Relaxed structures: P4/nmm BiOI(001) on Fm-3m MgSe(100)

1 cell of BiOI(001) on 1 of MgSe(100), with [010] along [011]; the film is strained by −3.5% and −3.5% in the plane and +6.8% along its normal. The learned potential PET-MAD placed the film on the substrate, for up to three pairs of terminations. DFT then relaxed up to 6 Å on each side of the interface, with the rest of the substrate held and the rest of the film rigid, and the same atoms of each slab alone.

The interface (4 Bi, 4 I, 7 Mg, 4 O and 7 Se atoms), relaxed in r2SCAN+rVV10:
26
Lattice="3.8544 0 0 0 3.8544 0 0 0 50.4" pbc="T T F"
Se 1.933 1.92 7.298
Mg 0.005 3.851 7.512
Mg 1.928 1.928 10.035
Se 3.853 3.852 10.142
Mg 0 0 12.83
Se 1.927 1.927 12.83
Se 0 0 15.555
Mg 1.927 1.927 15.555
Mg 0 0 18.281
Se 1.927 1.927 18.281
Se 0.001 0 20.985
Mg 1.928 1.927 21.065
Mg 0.001 0 23.605
Se 1.928 1.927 23.82
I 0.004 3.854 26.933
Bi 1.932 1.927 28.827
O 0.004 1.926 30.098
O 1.931 3.854 30.098
Bi 0.004 3.854 31.363
I 1.931 1.925 33.302
I 0.004 3.853 36.731
Bi 1.932 1.926 38.669
O 0.004 1.924 39.941
O 1.93 3.853 39.938
Bi 0.002 3.85 41.214
I 1.933 1.924 43.143

The strained slab of P4/nmm BiOI(001) alone (4 Bi, 4 I and 4 O atoms), relaxed in r2SCAN+rVV10:
12
Lattice="3.8544 0 0 0 3.8544 0 0 0 30.24" pbc="T T F"
I 0.006 0 7.007
Bi 1.931 1.927 8.932
O 1.932 0 10.2
O 0.005 1.926 10.2
Bi 0.005 0 11.467
I 1.931 1.926 13.405
I 0.004 3.853 16.835
Bi 1.932 1.927 18.772
O 0.005 1.924 20.045
O 1.93 3.853 20.042
Bi 0.002 3.851 21.318
I 1.934 1.925 23.247
